Relaxed structures: SrO

Biaxial strain was applied to SrO in the (11-20) plane. Positive strain is tensile. The atoms and the rest of the lattice relaxed, so that the only stress is the imposed one.

SrO (P63/mmc), relaxed in HSE06 (VASP):
{"group": "P6_3/mmc", "cell": {"a": 3.553, "c": 6.207}, "sites": [["O", "2a", 0, 0, 0], ["Sr", "2c", "1/3", "2/3", 0.25]]}

SrO (P63/mmc), relaxed in LDA (GPAW):
{"group": "P6_3/mmc", "cell": {"a": 3.487, "c": 6.102}, "sites": [["O", "2a", 0, 0, 0], ["Sr", "2c", "1/3", "2/3", 0.25]]}

SrO (P63/mmc), -2% biaxial strain in the (11-20) plane, relaxed in HSE06 (VASP):
{"group": "Cmcm", "cell": {"a": 3.601, "b": 6.03, "c": 6.083}, "sites": [["O", "4a", 0, 0, 0], ["Sr", "4c", 0, 0.3342, 0.75]]}

SrO (P63/mmc), -2% biaxial strain in the (11-20) plane, relaxed in PBEsol (VASP):
{"group": "Cmcm", "cell": {"a": 3.582, "b": 5.993, "c": 6.045}, "sites": [["O", "4a", 0, 0, 0], ["Sr", "4c", 0, 0.3346, 0.75]]}

SrO (P63/mmc), -2% biaxial strain in the (11-20) plane, relaxed in r2SCAN (VASP):
{"group": "Cmcm", "cell": {"a": 3.606, "b": 6.034, "c": 6.095}, "sites": [["O", "4a", 0, 0, 0], ["Sr", "4c", 0, 0.3346, 0.75]]}

SrO (P63/mmc), -2% biaxial strain in the (11-20) plane, relaxed in LDA (GPAW):
{"group": "Cmcm", "cell": {"a": 3.542, "b": 5.92, "c": 5.98}, "sites": [["O", "4a", 0, 0, 0], ["Sr", "4c", 0, 0.335, 0.75]]}

SrO (P63/mmc), -1% biaxial strain in the (11-20) plane, relaxed in HSE06 (VASP):
{"group": "Cmcm", "cell": {"a": 3.576, "b": 6.092, "c": 6.145}, "sites": [["O", "4a", 0, 0, 0], ["Sr", "4c", 0, 0.3336, 0.75]]}

SrO (P63/mmc), -1% biaxial strain in the (11-20) plane, relaxed in PBEsol (VASP):
{"group": "Cmcm", "cell": {"a": 3.555, "b": 6.055, "c": 6.106}, "sites": [["O", "4a", 0, 0, 0], ["Sr", "4c", 0, 0.3338, 0.75]]}

SrO (P63/mmc), -1% biaxial strain in the (11-20) plane, relaxed in r2SCAN (VASP):
{"group": "Cmcm", "cell": {"a": 3.579, "b": 6.096, "c": 6.157}, "sites": [["O", "4a", 0, 0, 0], ["Sr", "4c", 0, 0.3338, 0.75]]}

SrO (P63/mmc), -1% biaxial strain in the (11-20) plane, relaxed in LDA (GPAW):
{"group": "Cmcm", "cell": {"a": 3.514, "b": 5.98, "c": 6.041}, "sites": [["O", "4a", 0, 0, 0], ["Sr", "4c", 0, 0.334, 0.75]]}

SrO (P63/mmc), +1% biaxial strain in the (11-20) plane, relaxed in HSE06 (VASP):
{"group": "Cmcm", "cell": {"a": 3.532, "b": 6.215, "c": 6.269}, "sites": [["O", "4a", 0, 0, 0], ["Sr", "4c", 0, 0.3335, 0.25]]}

SrO (P63/mmc), +1% biaxial strain in the (11-20) plane, relaxed in PBEsol (VASP):
{"group": "Cmcm", "cell": {"a": 3.509, "b": 6.177, "c": 6.23}, "sites": [["O", "4a", 0, 0, 0], ["Sr", "4c", 0, 0.3333, 0.25]]}

SrO (P63/mmc), +1% biaxial strain in the (11-20) plane, relaxed in r2SCAN (VASP):
{"group": "Cmcm", "cell": {"a": 3.533, "b": 6.219, "c": 6.281}, "sites": [["O", "4a", 0, 0, 0], ["Sr", "4c", 0, 0.3333, 0.25]]}

SrO (P63/mmc), +1% biaxial strain in the (11-20) plane, relaxed in LDA (GPAW):
{"group": "Cmcm", "cell": {"a": 3.463, "b": 6.101, "c": 6.163}, "sites": [["O", "4a", 0, 0, 0], ["Sr", "4c", 0, 0.333, 0.25]]}

SrO (P63/mmc), +2% biaxial strain in the (11-20) plane, relaxed in HSE06 (VASP):
{"group": "Cmcm", "cell": {"a": 3.513, "b": 6.276, "c": 6.331}, "sites": [["O", "4a", 0, 0, 0], ["Sr", "4c", 0, 0.3341, 0.25]]}

SrO (P63/mmc), +2% biaxial strain in the (11-20) plane, relaxed in PBEsol (VASP):
{"group": "Cmcm", "cell": {"a": 3.489, "b": 6.238, "c": 6.291}, "sites": [["O", "4a", 0, 0, 0], ["Sr", "4c", 0, 0.3337, 0.25]]}

SrO (P63/mmc), +2% biaxial strain in the (11-20) plane, relaxed in r2SCAN (VASP):
{"group": "Cmcm", "cell": {"a": 3.514, "b": 6.281, "c": 6.343}, "sites": [["O", "4a", 0, 0, 0], ["Sr", "4c", 0, 0.3336, 0.25]]}

SrO (P63/mmc), +2% biaxial strain in the (11-20) plane, relaxed in LDA (GPAW):
{"group": "Cmcm", "cell": {"a": 3.442, "b": 6.161, "c": 6.224}, "sites": [["O", "4a", 0, 0, 0], ["Sr", "4c", 0, 0.3332, 0.25]]}

SrO (P63/mmc), +2% biaxial strain in the (11-20) plane, other dimensions held, relaxed in HSE06 (VASP):
{"group": "Cmcm", "cell": {"a": 3.553, "b": 6.276, "c": 6.331}, "sites": [["O", "4a", 0, 0, 0], ["Sr", "4c", 0, 0.334, 0.25]]}

SrO (P63/mmc), +2% biaxial strain in the (11-20) plane, other dimensions held, relaxed in PBEsol (VASP):
{"group": "Cmcm", "cell": {"a": 3.531, "b": 6.238, "c": 6.291}, "sites": [["O", "4a", 0, 0, 0], ["Sr", "4c", 0, 0.3337, 0.25]]}

SrO (P63/mmc), +2% biaxial strain in the (11-20) plane, other dimensions held, relaxed in r2SCAN (VASP):
{"group": "Cmcm", "cell": {"a": 3.555, "b": 6.281, "c": 6.343}, "sites": [["O", "4a", 0, 0, 0], ["Sr", "4c", 0, 0.3337, 0.25]]}

SrO (P63/mmc), +2% biaxial strain in the (11-20) plane, other dimensions held, relaxed in LDA (GPAW):
{"group": "Cmcm", "cell": {"a": 3.487, "b": 6.161, "c": 6.224}, "sites": [["O", "4a", 0, 0, 0], ["Sr", "4c", 0, 0.3334, 0.25]]}
